Relaxed structures: amorphous Ta76Si24

A learned potential made each cell by melting and quenching, and DFT then relaxed it at 0 K.

A cell of the glass, with its volume free (24 Si and 76 Ta atoms), relaxed in r2SCAN:
100
Lattice="11.9911 0 0 0 11.9911 0 0 0 11.9911" pbc="T T T"
Ta 7.223 5.998 0.04
Ta 8.684 1.577 0.131
Si 6.657 0.087 0.223
Ta 2.347 6.718 0.215
Ta 11.26 8.056 0.201
Si 5.814 9.633 0.199
Si 4.942 7.286 0.263
Si 1.886 3.892 0.546
Ta 4.158 11.681 0.583
Ta 9.757 4.868 0.713
Ta 8.586 9.449 0.659
Ta 1.269 0.856 0.88
Si 7.387 3.654 1.007
Ta 1.611 9.981 0.974
Ta 4.795 4.873 1.195
Si 0.184 5.595 1.299
Si 10.865 0.889 1.8
Ta 3.897 8.857 1.959
Ta 6.616 7.824 2.096
Ta 6.13 1.672 2.325
Ta 9.524 7.33 2.256
Ta 11.098 10.19 2.284
Ta 8.58 11.932 2.397
Ta 9.359 2.867 2.546
Ta 0.195 3.046 2.499
Ta 6.235 10.661 2.472
Ta 3.182 2.408 2.55
Ta 0.843 7.727 2.559
Ta 2.377 5.146 2.956
Ta 7.586 4.984 3.176
Ta 3.747 11.624 3.281
Si 5.153 3.821 3.545
Ta 0.958 0.298 3.553
Ta 11.127 5.465 3.686
Ta 8.776 9.578 3.848
Si 2.961 7.514 3.944
Ta 1.875 9.682 4.342
Si 7.727 1.967 4.357
Si 11.164 8.168 4.423
Ta 4.86 6.162 4.497
Si 7.246 7.21 4.463
Ta 10.23 0.909 4.557
Ta 5.291 9.103 4.574
Si 11.382 10.569 4.79
Si 2.659 1.502 5.007
Ta 0.683 3.234 5.122
Ta 9.527 3.685 5.125
Ta 6.935 11.535 5.145
Ta 5.215 1.761 5.27
Ta 3.418 3.936 5.486
Ta 1.314 6.496 5.646
Ta 9.376 6.72 5.685
Ta 6.603 4.296 5.77
Ta 3.633 11.29 5.996
Si 7.651 9.054 6.081
Ta 0.725 0.13 6.299
Si 11.237 5.071 6.38
Ta 3.443 8.164 6.455
Ta 10.05 9.609 6.686
Ta 7.975 1.916 6.979
Ta 0.633 9.118 7.039
Si 10.037 0.185 7.112
Ta 6.239 6.854 7.068
Ta 11.211 2.43 7.257
Ta 5.647 9.763 7.373
Si 5.713 0.454 7.46
Ta 3.883 5.47 7.544
Ta 2.593 2.022 7.585
Ta 8.868 4.642 7.737
Ta 1.188 4.464 7.927
Ta 7.995 10.986 8.135
Ta 8.526 7.793 8.16
Ta 5.65 3.402 8.278
Ta 2.761 10.16 8.344
Ta 11.305 6.875 8.368
Si 4.522 8.046 8.79
Ta 11.959 11.584 8.858
Ta 2.144 7.011 8.97
Si 7.203 5.805 9.331
Si 4.231 1.437 9.541
Ta 9.871 1.463 9.488
Si 10.77 3.996 9.455
Ta 6.907 1.185 9.714
Ta 9.979 9.371 9.764
Ta 0.902 2.218 9.873
Ta 5.227 10.935 9.887
Ta 3.043 4.024 10.09
Ta 4.818 5.935 10.185
Ta 6.763 8.323 10.249
Ta 0.775 9.011 10.194
Ta 8.214 3.668 10.381
Ta 9.49 6.47 10.473
Ta 2.217 11.657 10.525
Si 8.514 11.306 10.643
Ta 0.466 5.403 10.688
Ta 3.502 9.02 10.984
Ta 5.582 2.829 11.443
Ta 11.174 11.312 11.545
Si 3.191 2.007 11.729
Ta 11.203 2.8 11.888

A cell of the glass, with its volume free (24 Si and 76 Ta atoms), relaxed in r2SCAN:
100
Lattice="11.9719 0 0 0 11.9719 0 0 0 11.9719" pbc="T T T"
Ta 2.182 11.845 0.362
Ta 11.32 3.64 0.477
Ta 9.076 0.605 0.573
Ta 8.547 3.348 0.616
Ta 4.236 4.655 0.645
Ta 6.848 8.658 0.565
Ta 4.222 9.528 1.164
Ta 6.167 2.056 1.3
Si 1.796 4.628 1.331
Si 9.067 10.034 1.25
Si 4.425 0.266 1.448
Ta 11.591 6.125 1.483
Ta 2.442 7.238 1.531
Si 0.901 1.847 1.583
Ta 8.629 6.272 1.603
Si 6.622 4.599 1.704
Ta 11.495 11.538 1.837
Ta 6.787 11.213 2.07
Ta 3.224 2.578 2.243
Ta 1.594 9.76 2.231
Ta 5.41 6.792 2.271
Ta 10.886 8.678 2.436
Ta 10.544 1.928 2.747
Si 9.946 4.338 2.733
Si 5.7 9.118 3.254
Ta 7.87 2.78 3.39
Ta 0.484 3.958 3.437
Ta 8.096 8.422 3.405
Ta 3.055 5.595 3.67
Ta 3.969 10.927 3.69
Ta 9.295 11.302 3.737
Ta 5.142 1.324 3.846
Ta 1.478 0.661 3.9
Ta 5.334 4.08 3.904
Si 3.392 8.305 3.919
Si 7.508 5.743 4.015
Ta 10.167 6.481 4.043
Si 11.854 10.395 4.179
Ta 0.745 7.784 4.367
Ta 6.81 10.609 5.047
Ta 2.698 2.968 5.126
Si 9.738 1.492 5.152
Ta 5.581 7.103 5.227
Ta 9.408 4.088 5.469
Ta 9.958 9.096 5.471
Si 1.344 5.272 5.586
Ta 2.115 10.285 5.61
Ta 7.134 1.437 5.748
Ta 11.93 2.849 5.916
Ta 4.265 0.311 6.223
Si 4.968 2.752 6.181
Ta 8.408 6.89 6.204
Ta 6.824 4.517 6.503
Ta 2.584 7.441 6.454
Ta 11.316 11.705 6.508
Si 1.669 0.835 6.595
Ta 4.723 9.501 6.553
Ta 3.983 5.052 6.684
Si 8.797 11.296 6.661
Ta 11.324 6.556 6.772
Si 0.232 9.024 6.853
Ta 7.413 9.066 7.499
Ta 9.039 2.005 7.654
Si 10.628 4.176 7.857
Ta 2.98 2.475 8.196
Ta 1.569 4.916 8.184
Ta 6.662 11.565 8.161
Ta 5.921 6.714 8.25
Si 2.719 9.338 8.3
Ta 0.154 2.03 8.546
Ta 10.071 9.073 8.492
Ta 5.744 2.155 8.578
Ta 0.692 10.942 8.843
Ta 3.851 11.602 8.815
Ta 9.214 6.46 8.863
Si 3.29 6.985 8.949
Ta 7.85 4.143 9.184
Ta 0.58 7.848 9.182
Ta 9.925 11.913 9.262
Ta 4.319 4.617 9.644
Ta 5.237 9.246 9.62
Si 7.542 8.082 9.94
Si 1.996 0.898 9.995
Ta 11.595 5.298 10.002
Ta 10.04 2.793 10.156
Ta 7.575 1.36 10.414
Ta 8.13 10.416 10.747
Ta 1.756 3.266 10.921
Ta 2 6.032 11.017
Ta 2.491 9.069 10.999
Ta 4.179 1.877 11.113
Si 6.183 3.484 11.085
Ta 5.589 11.505 11.211
Ta 11.75 0.997 11.309
Si 9.465 5.317 11.263
Ta 6.957 5.959 11.282
Ta 4.532 7.207 11.32
Ta 11.176 10.257 11.305
Ta 9.705 7.886 11.459
Si 0.367 8.006 11.928

A cell of the glass, with its volume free (24 Si and 76 Ta atoms), relaxed in r2SCAN:
100
Lattice="11.9833 0 0 0 11.9833 0 0 0 11.9833" pbc="T T T"
Ta 8.908 4.452 0.021
Ta 5.315 5.073 0.11
Si 9.756 11.19 0.474
Ta 7.655 9.512 0.57
Ta 2.892 9.56 0.645
Si 0.217 2.395 0.711
Ta 5.454 11.382 0.705
Ta 5.36 7.972 0.966
Ta 2.227 0.554 1.107
Ta 4.613 1.989 1.282
Ta 9.59 7.369 1.316
Ta 0.268 8.056 1.322
Si 7.365 6.188 1.383
Ta 11.462 5.064 1.497
Ta 2.917 6.458 1.568
Ta 7.956 0.392 1.733
Ta 7.058 3.366 2.045
Si 3.782 4.152 2.138
Ta 11.335 0.345 2.287
Si 1.134 10.469 2.323
Ta 10.159 2.801 2.643
Ta 1.525 3.133 2.764
Ta 9.513 9.868 2.832
Si 6.301 9.98 2.831
Ta 5.641 5.571 3.052
Ta 9.031 5.248 3.191
Si 0.909 6.292 3.24
Ta 3.705 10.782 3.157
Ta 5.884 0.574 3.487
Si 3.361 1.41 3.486
Ta 4.49 7.875 3.557
Si 8.126 1.784 3.892
Ta 10.645 7.38 3.895
Ta 7.643 7.941 3.867
Ta 2.031 8.534 3.895
Ta 2.949 5.314 4.39
Ta 1.392 0.143 4.474
Si 11.806 2.18 4.518
Ta 11.821 9.799 4.486
Ta 10.064 0.258 4.728
Ta 4.958 3.151 4.657
Si 7.27 4.33 4.791
Ta 11.617 4.737 4.784
Ta 7.607 10.967 4.95
Ta 5.078 9.657 5.418
Ta 4.222 0.371 5.721
Ta 2.231 2.679 5.708
Ta 9.534 3.174 5.681
Ta 5.782 6.392 5.782
Ta 7.049 1.624 6.138
Ta 8.981 6.227 6.066
Ta 9.673 9.429 6.12
Ta 3.144 7.188 6.342
Ta 2.332 10.079 6.495
Si 11.858 11.514 6.471
Si 1.527 5.054 6.647
Ta 0.17 7.484 6.554
Si 7.191 8.566 6.551
Si 4.035 4.464 6.652
Ta 11.7 2.024 7.157
Ta 6.93 4.074 7.251
Ta 9.345 0.437 7.442
Ta 2.149 0.632 7.743
Ta 11.146 4.841 7.709
Ta 6.84 11.083 7.727
Ta 4.68 2.223 7.868
Ta 4.738 8.48 8.154
Si 4.291 11.213 8.151
Ta 6.984 6.54 8.258
Ta 9.952 7.597 8.444
Si 1.976 8.34 8.351
Ta 11.881 10.178 8.536
Si 9.32 10.209 8.64
Ta 2.178 3.309 8.722
Si 7.114 1.595 8.833
Ta 4.293 5.419 8.956
Si 9.029 5.178 9.112
Ta 1.304 5.943 9.108
Ta 9.413 2.595 9.291
Ta 7.367 8.952 9.434
Ta 2.419 10.413 9.805
Si 10.442 0.055 9.947
Ta 6.752 4.24 9.881
Ta 0.798 1.286 10.262
Si 4.461 3.158 10.448
Si 5.61 7.18 10.371
Ta 3.598 0.795 10.512
Ta 11.689 3.801 10.492
Ta 0.576 8.383 10.514
Ta 7.873 11.607 10.529
Ta 5.085 9.904 10.56
Ta 3.189 7.441 10.789
Ta 10.76 6.32 10.866
Ta 8.047 6.856 10.955
Ta 10.023 9.18 10.973
Ta 6.848 2.046 11.49
Si 1.149 6.018 11.693
Ta 2.351 3.716 11.828
Ta 0.281 10.951 11.799
Ta 9.804 1.794 11.949

A cell of the glass, with its volume free (24 Si and 76 Ta atoms), relaxed in r2SCAN:
100
Lattice="11.9762 0 0 0 11.9762 0 0 0 11.9762" pbc="T T T"
Si 7.917 6.783 0.229
Ta 4.439 11.712 0.217
Ta 8.791 1.736 0.315
Ta 2.903 9.139 0.25
Ta 5.41 5.97 0.639
Si 3.893 3.908 0.968
Si 6.6 10.48 1.162
Ta 11.662 5.537 1.402
Ta 2.426 6.119 1.363
Ta 9.107 10.862 1.363
Ta 1.8 11.879 1.411
Ta 1.436 3.281 1.62
Si 0.64 8.142 1.562
Si 11.195 0.36 1.668
Ta 10.039 7.876 1.691
Ta 6.549 0.871 1.935
Ta 8.461 5.276 2.237
Ta 7.082 8.287 2.243
Ta 3.68 1.71 2.364
Ta 6.216 3.571 2.374
Ta 10.433 3.066 2.488
Ta 4.166 7.794 2.726
Si 9.061 0.863 2.776
Ta 4.588 10.721 2.844
Si 2.286 9.635 2.866
Si 6.078 6.026 3.181
Ta 11.807 10.224 3.16
Ta 3.688 4.698 3.506
Si 9.195 9.513 3.578
Ta 0.473 1.251 3.741
Si 10.612 6.237 3.656
Ta 7.243 11.149 3.802
Ta 1.232 7.273 3.927
Ta 0.461 4.373 4.104
Ta 8.02 2.488 4.262
Ta 8.212 7.148 4.407
Ta 5.185 1.821 4.606
Ta 2.649 11.824 4.564
Si 5.851 8.916 4.655
Si 10.613 2.579 5.017
Ta 9.894 11.748 5.123
Ta 10.79 8.503 5.156
Ta 2.384 2.59 5.329
Ta 6.711 4.62 5.302
Ta 3.122 9.075 5.264
Ta 4.683 6.71 5.355
Ta 9.523 4.957 5.641
Ta 5.142 11.152 5.732
Si 7.411 0.536 6.049
Si 4.325 4.072 5.954
Ta 2.247 5.53 6.077
Si 11.793 6.178 6.114
Ta 0.481 10.975 6.059
Ta 7.961 9.797 6.155
Si 3.6 0.957 7.043
Ta 8.978 2.489 6.958
Ta 0.216 3.504 6.964
Ta 7.222 6.994 6.969
Si 11.172 1.053 7.142
Ta 5.857 2.511 7.313
Ta 0.626 8.502 7.291
Si 10.311 9.813 7.33
Si 3.059 7.61 7.446
Ta 9.829 7.187 7.618
Ta 5.299 8.812 7.669
Ta 4.827 5.663 7.93
Ta 2.901 10.466 7.862
Ta 6.155 11.494 8.183
Ta 8.949 11.864 8.179
Ta 2.961 3.515 8.262
Si 10.446 4.693 8.345
Ta 7.796 4.589 8.397
Ta 1.377 1.325 8.587
Ta 0.992 6.141 8.652
Ta 8.012 9.249 8.882
Ta 11.775 11.165 9.07
Ta 10.284 2.212 9.452
Ta 4.466 1.058 9.593
Ta 7.405 2.016 9.622
Ta 6.823 6.743 9.792
Ta 10.776 8.598 9.776
Si 1.418 9.085 9.821
Ta 5.299 4.006 9.975
Ta 3.739 7.461 10.014
Si 4.549 10.271 9.958
Ta 0.459 3.853 10.107
Ta 10.019 6.027 10.603
Ta 2.178 11.433 10.586
Ta 2.782 5 10.797
Ta 7.025 11.506 10.836
Si 9.74 11.633 10.774
Ta 0.678 7.086 11.245
Ta 2.725 2.145 11.329
Ta 11.96 1.274 11.394
Ta 7.868 4.283 11.388
Ta 8.598 9.095 11.464
Ta 5.723 8.655 11.624
Ta 5.744 2.279 11.909
Si 10.47 3.676 11.902
Ta 11.816 10.152 11.944

A cell of the glass, with its volume free (24 Si and 76 Ta atoms), relaxed in r2SCAN:
100
Lattice="11.9859 0 0 0 11.9859 0 0 0 11.9859" pbc="T T T"
Ta 6.571 0.251 0.132
Ta 8.283 4.576 0.113
Ta 0.384 6.868 0.126
Ta 3.981 3.004 0.234
Si 9.876 6.473 0.159
Ta 4.433 9.901 0.176
Si 11.5 1.552 0.261
Ta 11.192 4.12 0.59
Si 2.142 11.168 0.641
Ta 9.061 1.596 0.975
Si 8.782 11.065 1.224
Ta 2.876 7.535 1.26
Ta 7.705 7.12 1.425
Ta 10.045 8.803 1.42
Ta 1.8 1.592 1.522
Si 0.63 9.078 1.636
Ta 6.561 3.036 1.677
Ta 11.471 11.478 1.692
Ta 1.738 4.683 1.805
Ta 4.877 5.379 1.829
Si 5.314 8.001 1.796
Ta 4.543 0.511 1.953
Si 9.18 3.683 2.356
Ta 6.768 9.962 2.424
Si 7.141 0.636 2.612
Ta 10.484 5.911 2.584
Si 3.88 2.938 2.779
Ta 11.282 2.395 2.897
Ta 2.22 10.483 3.135
Ta 1 7.345 3.401
Ta 7.592 5.153 3.513
Si 4.618 10.644 3.702
Si 1.643 2.853 3.75
Si 3.041 5.729 3.79
Si 0.73 0.399 3.877
Ta 8.857 10.968 3.888
Ta 3.961 8.154 3.997
Ta 11.547 9.813 4.021
Ta 6.636 7.569 4.102
Ta 9.255 8.178 4.199
Ta 8.365 2.081 4.363
Ta 3.174 0.918 4.501
Ta 5.707 2.916 4.604
Ta 0.527 4.913 4.669
Ta 6.238 0.068 4.967
Si 10.348 3.484 5.086
Ta 10.595 0.563 5.196
Si 10.012 5.961 5.196
Si 1.9 8.975 5.212
Ta 5.166 5.718 5.481
Ta 3.114 3.699 5.741
Ta 0.574 2.214 6.029
Ta 7.051 9.405 6.036
Ta 3.761 10.726 6.137
Ta 7.976 4.573 6.191
Ta 2.3 6.492 6.188
Ta 11.773 7.798 6.151
Si 10.079 9.9 6.319
Ta 0.896 11.128 6.304
Si 4.601 1.407 6.609
Si 8.431 11.84 6.63
Ta 4.481 8.236 6.811
Ta 7.009 2 7.01
Ta 9.664 2.358 7.311
Ta 11.12 4.835 7.253
Ta 5.236 3.903 7.624
Si 1.963 8.824 7.602
Ta 9.52 7.169 7.706
Ta 6.033 11.306 7.68
Ta 6.689 6.568 7.816
Ta 10.725 0.041 8.119
Ta 2.479 1.379 8.105
Ta 1.739 4.334 8.149
Ta 11.663 9.571 8.542
Si 0.058 2.357 8.595
Ta 3.968 6.061 8.613
Ta 8.546 9.705 8.612
Ta 8.047 4.096 8.947
Ta 0.595 6.882 8.913
Ta 3.045 10.751 9.048
Ta 5.714 8.819 9.218
Ta 8.142 0.546 9.361
Ta 5.508 1.698 9.407
Si 3.587 3.396 9.678
Ta 10.618 5.213 9.987
Ta 2.865 8.121 10.115
Si 5.51 11.155 10.149
Ta 7.926 6.856 10.242
Ta 10.076 2.37 10.297
Ta 0.767 0.249 10.407
Ta 10.274 8.26 10.409
Ta 5.741 4.58 10.649
Ta 1.316 3.008 10.873
Ta 3.468 0.699 11.005
Si 7.42 2.476 11.037
Ta 10.082 11.141 10.97
Ta 2.736 5.444 11.167
Ta 0.641 9.534 11.179
Ta 5.292 7.168 11.387
Ta 7.517 9.568 11.361

A cell of the glass, with its volume free (24 Si and 76 Ta atoms), relaxed in r2SCAN:
100
Lattice="12.0164 0 0 0 12.0164 0 0 0 12.0164" pbc="T T T"
Ta 3.503 4.749 0.374
Ta 7.582 10.64 0.371
Si 5.369 8.813 0.639
Ta 10.324 6.586 0.706
Ta 0.901 10.363 0.909
Ta 10.889 0.511 1.078
Ta 10.077 9.448 1.071
Ta 1.319 2.75 1.231
Ta 6.234 1.083 1.442
Ta 10.197 3.432 1.381
Ta 7.585 7.598 1.503
Ta 3.319 0.347 1.721
Si 4.125 2.749 1.762
Ta 6.137 4.578 1.917
Si 2.329 6.574 1.919
Ta 0.242 7.985 2.097
Ta 3.084 9.197 2.069
Si 8.749 1.171 2.258
Si 8.727 5.296 2.311
Ta 4.832 7.014 2.427
Si 0.854 0.303 2.734
Ta 0.322 4.959 2.734
Ta 5.612 10.592 2.705
Si 8.23 9.897 2.806
Ta 3.251 4.56 3.354
Ta 10.683 10.845 3.401
Ta 9.713 7.626 3.493
Si 1.053 9.811 3.724
Ta 10.918 1.854 3.795
Ta 5.054 1.606 3.897
Ta 2.116 2.119 3.944
Ta 7.851 3.039 3.906
Ta 3.104 11.225 4.116
Ta 7.314 6.019 4.265
Si 4.332 8.909 4.358
Si 5.602 4.123 4.535
Ta 6.818 8.699 4.613
Ta 7.884 12 4.558
Ta 9.872 4.733 4.837
Si 1.961 5.962 5.194
Si 9.092 9.658 5.155
Ta 4.492 6.473 5.341
Ta 0.508 3.812 5.406
Ta 11.478 8.853 5.434
Ta 0.801 11.831 5.476
Ta 5.464 11.218 5.722
Si 3.521 1.013 5.892
Ta 2.179 8.53 5.878
Ta 3.66 3.801 6.121
Ta 9.095 7.239 6.307
Ta 5.977 2.007 6.397
Ta 8.88 2.481 6.409
Si 11.356 1.687 6.555
Ta 11.731 6.309 6.603
Si 6.585 7.146 6.617
Ta 10.108 11.434 6.665
Ta 6.842 4.605 6.874
Ta 4.773 8.91 7.024
Si 7.612 0.197 7.217
Ta 1.866 2.232 7.345
Ta 7.553 9.592 7.299
Ta 2.83 10.984 7.406
Si 9.442 5.001 7.457
Si 0.42 10.12 7.477
Ta 1.906 5.173 7.82
Ta 11.515 3.578 8.326
Ta 4.646 6.416 8.288
Ta 10.329 8.981 8.382
Ta 5.294 11.505 8.61
Ta 0.331 0.496 8.705
Ta 1.436 7.848 8.654
Ta 9.664 1.231 8.763
Ta 7.737 6.827 8.883
Ta 6.795 2.005 9.016
Ta 4.216 3.614 9.026
Si 2.884 0.706 9.339
Ta 10.603 6.448 9.394
Si 3.709 9.226 9.353
Si 6.453 4.729 9.483
Ta 8.834 3.682 9.595
Ta 8.045 11.067 9.575
Ta 1.477 10.284 10.023
Si 2.859 5.774 10.127
Ta 1.725 3.113 10.159
Ta 6.113 8.987 10.158
Ta 10.699 11.111 10.696
Ta 8.922 8.404 10.837
Ta 11.272 2.158 10.925
Si 6.188 0.39 10.969
Si 10.65 4.576 11.078
Ta 11.873 8.32 11.11
Ta 5.491 6.413 11.313
Ta 3.95 1.799 11.416
Ta 8.581 1.307 11.518
Ta 1.397 0.551 11.56
Ta 6.26 3.224 11.552
Ta 8.094 5.376 11.601
Ta 2.917 7.935 11.625
Ta 4.143 10.816 11.565
Ta 0.822 5.6 11.893
